Relaxed point defects in Zn2AlO2N (Cmc21)

Each is one defect in a periodic cell, named by the atoms that it adds and removes. Nearby atoms may have rearranged, and its site needn't be the most stable one. Unless it was free, the lattice is the bulk crystal's, which may come from another functional.

Al in place of one N atom (Al13N11O24Zn24, charge +5, atomic moments summing to 0.4 μB), loosely relaxed in r2SCAN:
72
Lattice="-9.4798 0 0 -4.7399 -8.3336 0 0 0 10.2434" pbc="T T T"
Zn -4.742 -6.353 0.001
Al -6.297 -3.723 0.05
Al -3.168 -3.727 0.06
Zn -7.897 -1.032 0.107
Zn -1.566 -1.027 0.111
Zn -4.732 -0.886 0.076
Al -9.534 -5.652 0.76
O -8.173 -6.114 1.936
N -6.316 -3.791 1.916
N -3.158 -3.791 1.925
O -4.742 -6.306 2.024
O -10.844 -6.141 1.976
O -4.734 -0.832 2.035
O -7.886 -0.894 2.061
O -1.588 -0.9 2.065
Zn -12.634 -7.356 2.556
Zn -6.3 -7.37 2.561
Al -4.74 -4.559 2.592
Zn -6.269 -1.937 2.616
Zn -3.207 -1.938 2.62
Al -7.719 -4.571 2.747
Zn -9.474 -1.79 2.703
Al -11.25 -4.575 2.774
Zn -9.482 -7.466 2.863
O -12.613 -7.371 4.513
O -6.352 -7.369 4.508
N -4.735 -4.459 4.45
N -11.051 -4.461 4.581
N -7.905 -4.455 4.559
O -6.266 -1.962 4.622
O -3.182 -1.964 4.629
O -9.473 -1.969 4.667
O -9.48 -7.409 4.768
Zn -4.741 -6.32 5.052
Zn -7.823 -0.889 5.088
Zn -1.632 -0.882 5.107
Zn -11.081 -6.355 5.183
Zn -7.88 -6.345 5.177
Al -9.475 -3.686 5.228
Al -6.272 -3.682 5.178
Al -3.204 -3.682 5.189
Zn -4.722 -0.952 5.33
N -6.295 -3.803 7.043
O -7.822 -0.908 7.048
O -4.759 -6.295 7.093
N -3.177 -3.806 7.054
O -1.655 -0.9 7.065
O -7.885 -6.352 7.25
N -9.476 -3.781 7.239
O -11.102 -6.36 7.274
O -4.737 -0.879 7.307
Zn -9.479 -1.737 7.486
Zn -12.782 -7.452 7.595
Zn -6.233 -7.436 7.612
Al -11.139 -4.61 7.621
Al -7.805 -4.613 7.628
Zn -9.48 -7.381 7.716
Al -4.738 -4.579 7.709
Zn -6.314 -1.966 7.743
Zn -3.164 -1.967 7.747
Al -9.47 -3.603 9.289
O -12.827 -7.596 9.609
O -6.163 -7.584 9.623
N -7.943 -4.56 9.641
N -4.731 -4.511 9.595
O -9.477 -1.916 9.594
Zn -11.415 -6.472 9.669
N -10.984 -4.583 9.672
Zn -7.561 -6.446 9.781
O -6.298 -1.99 9.769
O -3.16 -1.996 9.774
O -9.495 -7.165 9.913

Al in place of one Zn atom (Al13N12O24Zn23, charge +1), relaxed in r2SCAN:
72
Lattice="-9.4798 0 0 -4.7399 -8.3336 0 0 0 10.2434" pbc="T T T"
Al -4.733 -0.966 0.057
Zn -7.902 -0.928 0.064
Zn -1.553 -0.935 0.062
N -9.479 -3.842 1.85
N -3.161 -3.846 1.85
O -4.736 -0.904 1.841
N -6.319 -3.845 1.85
O -11.064 -6.354 2.019
O -7.918 -6.354 2.019
O -4.753 -6.351 2.028
O -7.888 -0.907 2.032
O -1.587 -0.909 2.029
Al -11.056 -4.599 2.535
Al -7.902 -4.599 2.536
Al -4.74 -4.601 2.538
Zn -6.33 -2.003 2.55
Zn -3.148 -2.003 2.548
Zn -12.656 -7.39 2.628
Zn -9.492 -7.4 2.618
Zn -6.332 -7.393 2.628
Zn -9.478 -1.992 2.552
N -11.057 -4.498 4.411
N -7.894 -4.498 4.411
N -4.736 -4.498 4.411
O -12.635 -7.432 4.605
O -9.479 -7.448 4.578
O -6.323 -7.433 4.605
O -9.462 -1.99 4.589
O -6.294 -1.989 4.571
O -3.149 -1.989 4.57
Zn -11.056 -6.346 5.111
Zn -7.9 -6.347 5.112
Zn -4.739 -6.346 5.111
Al -9.475 -3.745 5.091
Al -6.313 -3.746 5.09
Al -3.157 -3.746 5.09
Zn -4.719 -0.95 5.186
Zn -7.881 -0.947 5.18
Zn -1.56 -0.948 5.18
N -9.479 -3.84 6.969
N -6.321 -3.835 6.975
N -3.158 -3.836 6.975
O -11.064 -6.346 7.17
O -7.922 -6.346 7.17
O -4.754 -6.343 7.155
O -7.89 -0.906 7.171
O -4.738 -0.903 7.169
O -1.585 -0.908 7.17
Zn -6.32 -1.99 7.643
Zn -3.158 -1.991 7.643
Zn -12.659 -7.384 7.741
Zn -9.495 -7.386 7.737
Zn -6.331 -7.387 7.742
Al -11.056 -4.587 7.653
Al -7.903 -4.588 7.653
Al -4.74 -4.592 7.651
Zn -9.478 -1.993 7.66
N -11.063 -4.478 9.536
N -7.891 -4.48 9.537
N -4.736 -4.489 9.528
O -12.628 -7.422 9.722
O -6.33 -7.427 9.722
O -9.466 -1.982 9.714
O -9.477 -7.604 9.764
O -6.175 -1.916 9.777
O -3.288 -1.913 9.775
Zn -11.06 -6.339 10.236
Zn -7.896 -6.342 10.236
Zn -4.74 -6.342 10.234
Al -9.476 -3.736 10.223
Al -6.302 -3.742 10.226
Al -3.171 -3.741 10.226

O in place of one N atom (Al26N25O53Zn52, charge +1), relaxed in r2SCAN:
156
Lattice="7.8999 -8.3336 -5.1217 7.8999 8.3336 -5.1217 12.6398 0 5.1217" pbc="T T T"
O 14.207 -0.923 -8.215
O 17.386 -0.921 -8.215
O 15.801 1.977 -8.213
Zn 12.614 -1.989 -7.678
Al 12.639 3.735 -7.702
Zn 15.796 -1.851 -7.631
Zn 14.211 0.95 -7.628
Zn 17.39 0.951 -7.624
N 14.237 -4.482 -5.851
N 11.069 -4.49 -5.833
N 9.476 3.833 -5.802
N 12.64 3.834 -5.825
N 15.802 3.838 -5.828
O 15.798 -1.995 -5.66
O 18.956 -1.99 -5.653
O 22.116 -1.994 -5.656
O 14.223 0.896 -5.651
O 9.486 -1.996 -5.65
O 12.646 -1.989 -5.648
O 11.063 0.897 -5.642
O 17.379 0.898 -5.648
O 20.539 0.902 -5.638
O 23.698 0.904 -5.642
O 11.067 6.342 -5.65
Al 11.069 4.594 -5.151
Zn 11.07 -6.34 -5.131
Al 9.482 -3.747 -5.144
Al 12.642 -3.738 -5.142
Al 15.797 -3.739 -5.124
Al 18.957 -3.738 -5.146
Zn 7.904 -0.957 -5.068
Zn 11.059 -0.952 -5.054
Zn 20.545 -0.948 -5.058
Zn 23.69 -0.945 -5.066
Zn 9.483 1.963 -5.144
Zn 12.643 1.982 -5.13
Zn 15.801 1.99 -5.131
Zn 18.961 1.989 -5.129
Zn 22.119 1.99 -5.128
Al 14.222 4.589 -5.144
Zn 9.502 7.401 -5.082
Zn 14.21 -0.937 -5.037
Zn 17.393 -0.94 -5.045
N 6.32 -3.853 -3.266
N 9.483 -3.851 -3.269
N 12.642 -3.841 -3.27
N 15.799 -3.838 -3.262
N 18.958 -3.844 -3.275
N 22.124 -3.845 -3.271
O 7.898 4.458 -3.284
N 11.038 4.501 -3.274
N 14.213 4.49 -3.267
N 17.383 4.489 -3.262
N 20.54 4.496 -3.25
O 11.066 -6.348 -3.09
O 14.222 -6.339 -3.09
O 17.377 -6.342 -3.093
O 7.903 -0.918 -3.088
O 11.058 -0.905 -3.077
O 14.219 -0.905 -3.072
O 17.373 -0.909 -3.078
O 20.535 -0.914 -3.081
O 23.694 -0.91 -3.085
O 6.345 2 -3.1
O 9.45 2.001 -3.095
O 12.624 1.993 -3.089
O 15.79 1.989 -3.091
O 18.954 1.989 -3.081
O 22.116 1.99 -3.079
O 25.274 1.984 -3.089
O 12.642 7.434 -3.088
Al 7.902 -4.601 -2.583
Al 11.063 -4.596 -2.58
Al 14.217 -4.591 -2.575
Al 17.382 -4.594 -2.579
Al 20.54 -4.595 -2.586
Zn 6.323 -2.003 -2.572
Zn 9.482 -2.003 -2.567
Zn 12.639 -1.992 -2.558
Zn 18.953 -1.995 -2.564
Zn 22.114 -1.997 -2.566
Al 6.28 3.713 -2.576
Al 9.516 3.714 -2.574
Al 12.635 3.743 -2.585
Al 15.797 3.74 -2.586
Al 18.958 3.737 -2.579
Al 22.119 3.737 -2.576
Zn 11.084 6.35 -2.562
Zn 14.221 6.344 -2.575
Zn 17.377 6.344 -2.578
Zn 12.646 -7.386 -2.494
Zn 15.798 -7.391 -2.499
Zn 15.795 -1.99 -2.55
Zn 4.743 0.939 -2.507
Zn 7.894 0.912 -2.492
Zn 11.051 0.94 -2.499
Zn 14.209 0.947 -2.494
Zn 17.367 0.942 -2.504
Zn 20.535 0.935 -2.511
Zn 23.694 0.938 -2.503
N 11.063 -4.494 -0.702
N 14.22 -4.492 -0.7
N 17.378 -4.494 -0.706
N 20.541 -4.493 -0.711
N 12.632 3.845 -0.712
N 15.798 3.838 -0.708
N 18.961 3.831 -0.684
N 9.459 3.853 -0.728
O 18.959 -7.428 -0.523
O 6.323 -1.995 -0.531
O 9.484 -1.991 -0.524
O 12.638 -1.989 -0.518
O 15.796 -1.992 -0.515
O 18.959 -1.996 -0.527
O 1.585 0.911 -0.523
O 4.75 0.911 -0.53
O 7.897 0.907 -0.522
O 11.048 0.912 -0.522
O 14.213 0.903 -0.516
O 17.371 0.898 -0.523
O 20.54 0.895 -0.527
O 17.374 6.34 -0.532
O 20.54 6.331 -0.47
Al 20.538 4.582 -0.073
Zn 17.377 -6.342 -0.007
Zn 20.538 -6.341 -0.013
Al 9.481 -3.743 -0.02
Al 12.64 -3.74 -0.014
Al 15.801 -3.744 -0.012
Al 18.961 -3.747 -0.02
Zn 6.323 1.991 0
Zn 9.473 1.992 -0.002
Zn 12.637 1.994 -0.013
Zn 15.793 1.987 -0.013
Zn 18.953 1.959 -0.03
Al 14.217 4.592 -0.025
Al 17.37 4.594 -0.03
Zn 18.937 7.397 0.04
Zn 17.383 -0.953 0.06
Zn 4.753 -0.94 0.054
Zn 7.903 -0.949 0.058
Zn 11.061 -0.939 0.067
Zn 14.217 -0.946 0.072
N 17.397 4.5 1.847
N 15.796 -3.845 1.865
O 7.899 -0.904 2.037
O 17.389 -0.905 2.039
O 12.641 1.989 2.028
O 15.812 1.992 2.03
O 11.066 -0.906 2.052
O 14.221 -0.906 2.057
Zn 15.809 -1.99 2.549
Al 15.801 3.74 2.536
Zn 12.643 -1.985 2.558
Zn 11.059 0.949 2.616
Zn 14.224 0.953 2.615

N in place of one O atom (Al26N27O51Zn52, charge -1), relaxed in r2SCAN:
156
Lattice="7.8999 -8.3336 -5.1217 7.8999 8.3336 -5.1217 12.6398 0 5.1217" pbc="T T T"
O 14.214 -0.894 -8.214
O 17.379 -0.898 -8.209
O 15.795 1.996 -8.216
Zn 12.634 -1.982 -7.698
Zn 15.795 -1.978 -7.701
Al 12.634 3.739 -7.711
Zn 14.213 0.956 -7.626
Zn 17.375 0.954 -7.631
N 11.059 -4.489 -5.84
N 14.217 -4.474 -5.836
N 9.479 3.835 -5.833
N 12.636 3.829 -5.833
N 15.8 3.839 -5.838
O 9.481 -1.993 -5.687
O 12.634 -1.984 -5.659
O 15.799 -1.983 -5.658
O 18.962 -1.987 -5.665
O 22.128 -1.997 -5.679
O 17.379 0.907 -5.653
O 20.545 0.906 -5.657
O 23.705 0.903 -5.674
O 11.05 0.897 -5.645
O 14.216 0.907 -5.646
O 11.048 6.338 -5.65
Al 12.636 -3.734 -5.151
Al 18.963 -3.735 -5.152
Al 11.058 4.587 -5.15
Al 14.216 4.585 -5.151
Zn 11.062 -6.337 -5.139
Al 9.479 -3.732 -5.15
Al 15.8 -3.734 -5.149
Zn 14.213 -0.944 -5.066
Zn 17.384 -0.942 -5.072
Zn 20.553 -0.948 -5.093
Zn 23.701 -0.944 -5.086
Zn 9.459 1.977 -5.125
Zn 12.626 1.982 -5.129
Zn 15.799 1.992 -5.134
Zn 18.963 1.987 -5.141
Zn 22.131 1.989 -5.149
Zn 9.477 7.39 -5.067
Zn 11.034 -0.954 -5.047
Zn 7.898 -0.928 -4.957
N 6.304 -3.855 -3.277
N 9.491 -3.851 -3.277
N 12.647 -3.845 -3.276
N 15.806 -3.84 -3.274
N 18.965 -3.84 -3.28
N 22.124 -3.844 -3.284
N 7.899 4.509 -3.275
N 11.06 4.498 -3.275
N 14.22 4.474 -3.274
N 17.382 4.476 -3.274
N 20.537 4.486 -3.275
O 11.062 -6.343 -3.096
O 14.221 -6.337 -3.09
O 17.392 -6.336 -3.086
O 11.106 -0.916 -3.079
O 14.237 -0.908 -3.087
O 17.388 -0.903 -3.096
O 20.548 -0.909 -3.122
O 23.698 -0.903 -3.109
O 6.309 2.02 -3.09
O 9.48 2.017 -3.09
O 12.628 1.983 -3.088
O 15.797 1.98 -3.092
O 18.956 1.985 -3.104
O 22.122 1.987 -3.111
O 25.266 1.985 -3.096
O 12.64 7.433 -3.089
N 7.895 -0.894 -3.038
Al 7.898 -4.576 -2.596
Al 11.062 -4.587 -2.59
Al 14.226 -4.589 -2.588
Al 17.387 -4.587 -2.587
Al 20.544 -4.589 -2.593
Zn 6.368 -1.965 -2.599
Zn 9.425 -1.959 -2.596
Zn 12.657 -1.999 -2.567
Zn 15.813 -1.989 -2.572
Zn 18.976 -1.985 -2.576
Zn 22.119 -1.991 -2.577
Al 12.635 3.736 -2.592
Al 15.801 3.732 -2.59
Al 18.96 3.732 -2.586
Al 22.115 3.732 -2.587
Al 6.318 3.757 -2.59
Al 9.477 3.754 -2.588
Zn 11.064 6.347 -2.583
Zn 14.229 6.34 -2.61
Zn 17.368 6.341 -2.61
Zn 12.642 -7.384 -2.515
Zn 15.807 -7.398 -2.541
Zn 4.764 0.931 -2.515
Zn 7.892 0.91 -2.5
Zn 11.024 0.931 -2.513
Zn 14.209 0.94 -2.505
Zn 17.384 0.941 -2.497
Zn 20.541 0.933 -2.527
Zn 23.689 0.937 -2.5
N 11.064 -4.498 -0.713
N 14.223 -4.489 -0.712
N 17.383 -4.492 -0.713
N 20.541 -4.493 -0.718
N 12.64 3.843 -0.717
N 15.802 3.835 -0.715
N 18.961 3.836 -0.712
N 9.482 3.859 -0.714
O 18.959 -1.995 -0.565
O 20.538 0.906 -0.575
O 17.379 6.34 -0.554
O 18.96 -7.43 -0.526
O 6.296 -2.004 -0.5
O 9.508 -2 -0.499
O 12.653 -1.993 -0.525
O 15.808 -1.991 -0.532
O 1.578 0.907 -0.526
O 4.736 0.909 -0.528
O 11.064 0.913 -0.526
O 14.223 0.902 -0.523
O 17.385 0.9 -0.521
O 7.902 0.953 -0.472
O 20.536 6.342 -0.533
Zn 17.379 -6.342 -0.016
Zn 20.537 -6.338 -0.014
Al 9.482 -3.745 -0.03
Al 12.64 -3.744 -0.029
Al 15.804 -3.741 -0.028
Al 18.963 -3.733 -0.028
Zn 4.737 -0.943 0.045
Zn 7.902 -0.937 -0.033
Zn 11.068 -0.939 0.046
Zn 6.311 2.007 -0.016
Zn 9.49 2.009 -0.01
Zn 12.644 1.993 -0.018
Zn 15.809 1.985 -0.012
Zn 18.979 1.978 -0.001
Al 14.223 4.591 -0.036
Al 17.381 4.592 -0.035
Al 20.539 4.589 -0.03
Zn 18.951 7.386 0.049
Zn 17.408 -0.954 0.071
Zn 14.232 -0.949 0.062
N 15.79 -3.849 1.847
N 17.379 4.506 1.841
O 7.899 -0.908 1.991
O 11.059 -0.904 2.034
O 14.203 -0.905 2.04
O 17.332 -0.915 2.039
O 12.645 1.991 2.026
O 15.807 1.992 2.029
Zn 12.63 -1.996 2.546
Al 15.804 3.744 2.528
Zn 15.784 -2.001 2.551
Zn 11.066 0.944 2.615
Zn 14.229 0.946 2.614
